Relaxed surfaces of GeZn2O4 (I-42d)

Miller indices refer to the conventional cell with roughly a = 7.2 Å, c = 6.7 Å. A slab's termination, or an adsorbate's site, needn't be the most stable one. Unless it was free, the lattice is the bulk crystal's, which may come from another functional.

A (110) slab (6 Ge, 24 O and 12 Zn atoms), relaxed in r2SCAN:
42
Lattice="6.0331 0 0 -2.3626 5.5512 0 0 0 28.7645" pbc="T T F"
O -1.199 5.376 6.95
O 4.393 0.485 7.34
Zn 0.425 5.196 7.762
Ge 3.548 5.525 8.07
Zn 4.226 2.226 8.713
O 3.659 4.048 9.11
O -0.154 1.344 9.218
O 0.757 4.2 9.474
O 2.718 1.33 9.628
Zn 1.17 2.408 10.11
Ge 0.665 5.484 10.666
Zn 3.668 4.504 11.044
O 4.505 0.08 11.598
O -0.696 5.261 11.75
O 0.594 2.505 12.003
O 3.362 2.884 12.143
Zn 4.914 1.75 12.579
Ge 1.913 2.736 13.142
Zn -0.181 5.1 13.644
O 1.476 4.146 14.098
O 2.194 1.411 14.267
O 5.21 1.411 14.498
O -1.541 4.146 14.666
Zn 2.835 5.1 15.12
Ge -1.103 2.736 15.623
Zn 1.897 1.75 16.185
O 0.346 2.884 16.622
O 3.61 2.505 16.762
O 2.321 5.261 17.014
O 1.489 0.08 17.166
Zn 0.651 4.504 17.721
Ge 3.681 5.484 18.099
Zn 4.186 2.408 18.655
O -0.299 1.33 19.136
O 3.774 4.2 19.291
O 2.863 1.344 19.547
O 0.642 4.048 19.655
Zn 1.209 2.226 20.051
Ge 0.531 5.525 20.695
Zn 3.442 5.196 21.003
O 1.376 0.485 21.424
O 1.818 5.376 21.814

A (101) slab (12 Ge, 48 O and 24 Zn atoms), relaxed in r2SCAN:
84
Lattice="7.117 0 0 0 9.7438 0 0 0 28.5228" pbc="T T F"
O 5.72 3.664 7.915
O 2.088 8.706 7.89
Zn 1.908 0.976 8.077
O 5.154 8.507 8.066
Zn 5.322 5.448 8.172
Zn 0.174 8.225 8.171
O 0.034 1.256 8.299
O 1.639 3.394 8.254
O 3.585 6.202 8.316
O 3.698 1.383 8.445
O 7.059 6.293 8.46
Ge 3.551 7.947 8.623
Ge 0 3.038 8.693
Zn 5.457 0.507 8.828
Zn 2.457 4.828 9.22
Ge 3.578 1.975 10.104
Ge 0.073 6.567 10.224
O 0.223 8.332 10.229
O 6.976 3.398 10.443
O 3.664 3.696 10.363
O 3.436 8.281 10.365
O 5.052 1.198 10.672
O 2.06 1.309 10.72
O 1.561 5.812 10.711
O 5.625 6.086 10.847
Zn 1.793 9.134 11.07
Zn 5.361 4.16 11.191
Zn 1.034 2.613 11.773
Zn 4.569 7.481 11.756
Zn 5.412 0.843 12.531
Zn 1.895 5.673 12.63
O 2.119 3.768 12.942
O 5.695 8.675 12.851
O 1.512 8.862 12.995
O 7.044 1.73 13.127
O 5.06 3.966 13.1
O 3.508 6.613 13.185
O 3.72 1.479 13.331
O 0.174 6.375 13.306
Ge 0.053 8.101 13.626
Ge 3.598 3.191 13.704
Zn 2.53 0.224 14.249
Zn 6.088 5.144 14.274
Ge 0.039 2.178 14.819
Ge 3.612 7.011 14.897
O 0.162 3.889 15.192
O 3.732 8.737 15.216
O 7.066 8.498 15.338
O 1.501 1.403 15.423
O 3.486 3.638 15.396
O 5.07 6.25 15.528
O 5.678 1.6 15.58
O 2.136 6.437 15.672
Zn 5.454 9.439 15.892
Zn 1.854 4.525 15.992
Zn 4.592 2.756 16.749
Zn 1.011 7.631 16.767
Zn 1.803 1.208 17.331
Zn 5.352 5.978 17.453
O 2.066 9.026 17.676
O 5.618 4.059 17.803
O 5.119 9.3 17.812
O 1.493 4.17 17.851
O 3.417 1.97 18.08
O 0.106 1.672 18.16
O 6.994 6.831 18.157
O 3.781 6.78 18.294
Ge 3.632 8.545 18.298
Ge 0.02 3.393 18.419
Zn 6.016 0.541 19.303
Zn 1.899 4.862 19.695
Ge 3.558 2.33 19.83
Ge 7.11 7.165 19.9
O 0.14 3.985 20.078
O 3.501 8.819 20.062
O 3.593 4.113 20.223
O 0.027 8.91 20.206
O 5.197 1.974 20.269
Zn 5.466 4.392 20.446
Zn 3.733 6.886 20.351
Zn 1.764 9.664 20.351
O 1.596 6.605 20.457
O 2.161 1.705 20.608
O 5.647 6.406 20.632

A (112) slab (8 Ge, 32 O and 16 Zn atoms), relaxed in r2SCAN with the first 22 atoms held:
56
Lattice="6.0331 0 0 0 10.065 0 0 0 25.0425" pbc="T T F"
Zn 1.607 5.54 10.695
Zn 4.624 7.042 10.695
O 1.158 3.638 10.849
O 4.175 8.943 10.849
Ge 5.506 0 11.109
Ge 2.489 2.516 11.109
O 3.949 3.483 11.284
O 0.933 9.098 11.284
O 5.095 0.967 12.521
O 2.078 1.55 12.521
O 1.59 6.154 12.559
O 4.606 6.427 12.559
Zn 4.289 4.525 12.911
Zn 1.272 8.056 12.911
Zn 3.443 0.507 13.471
Zn 0.426 2.009 13.471
O 6.01 3.911 13.625
O 2.994 8.67 13.625
Ge 1.308 5.032 13.885
Ge 4.324 7.549 13.885
O 2.768 4.066 14.06
O 5.785 8.515 14.06
O 0.744 1.698 6.932
O 4.241 6.179 7.13
O 1.189 6.474 7.078
Zn 0.615 4.743 7.552
Zn 3.518 7.804 7.657
Zn 5.932 0.393 7.823
O 2.365 3.98 7.991
O 5.293 8.692 7.963
Zn 2.065 2.082 8.096
Ge 3.729 5.029 8.307
Ge 0.617 7.573 8.264
O 2.027 8.699 8.433
O 5.162 4.004 8.502
O 3.262 5.994 9.749
O 5.776 1.077 9.758
O 2.771 1.421 9.754
O 0.257 6.663 9.752
Zn 5.455 2.964 10.117
Zn 2.452 9.574 10.154
O 2.938 1.139 15.25
O 5.892 1.286 15.203
O 3.828 6.477 15.208
O 0.911 5.977 15.362
Zn 0.188 9.499 15.763
Zn 2.566 3.006 15.855
Zn 5.203 5.248 15.853
Zn 2.294 7.362 15.975
O 4.376 3.666 16.377
O 4.53 8.812 16.399
Ge 3.433 0.057 16.551
Ge 5.505 2.304 16.608
O 1.892 9.089 16.683
O 0.988 3.07 16.971
O 4.389 1.236 17.564

A (001) slab (8 Ge, 32 O and 16 Zn atoms), relaxed in r2SCAN:
56
Lattice="7.117 0 0 0 7.117 0 0 0 27.4882" pbc="T T F"
O 3.534 1.976 6.898
O 3.71 5.157 6.905
Zn 3.622 0.01 7.169
Ge 3.623 3.565 7.619
O 2.14 3.535 8.706
O 5.108 3.59 8.704
O 2.234 0.097 8.77
O 5.008 7.036 8.772
Zn 1.47 1.82 9.022
Zn 5.768 5.31 9.018
Ge 3.62 0.005 9.854
Zn 5.398 2.469 10.248
Zn 1.844 4.656 10.249
O 7.108 1.482 10.262
O 0.134 5.642 10.258
O 3.725 1.536 10.697
O 3.516 5.591 10.695
Ge 0.062 0.002 11.227
O 1.552 3.479 11.853
O 5.691 3.645 11.852
O 1.543 0.109 12.188
Zn 2.533 1.829 12.206
Zn 4.705 5.291 12.206
O 5.698 7.009 12.189
Ge 0.062 3.56 12.771
Zn 5.4 1.082 13.745
O 3.712 2.094 13.736
O 3.529 5.022 13.737
Zn 1.842 6.035 13.744
O 7.088 2.095 13.751
O 0.154 5.023 13.753
Ge 3.621 3.557 14.718
O 2.14 0.108 15.299
Zn 1.147 1.826 15.282
Zn 6.091 5.288 15.282
O 5.102 7.008 15.3
O 2.132 3.472 15.636
O 5.111 3.638 15.635
Ge 3.62 7.115 16.261
O 7.075 1.526 16.793
O 0.167 5.581 16.792
O 3.692 1.475 17.23
Zn 5.403 2.461 17.239
Zn 1.839 4.648 17.24
O 3.549 5.635 17.226
Ge 0.062 7.112 17.634
Zn 2.209 1.807 18.47
Zn 5.028 5.297 18.466
O 1.45 0.081 18.716
O 5.793 7.02 18.719
O 1.549 3.527 18.784
O 5.699 3.582 18.782
Ge 0.064 3.552 19.869
Zn 0.064 7.107 20.319
O 0.151 1.96 20.583
O 7.093 5.141 20.591
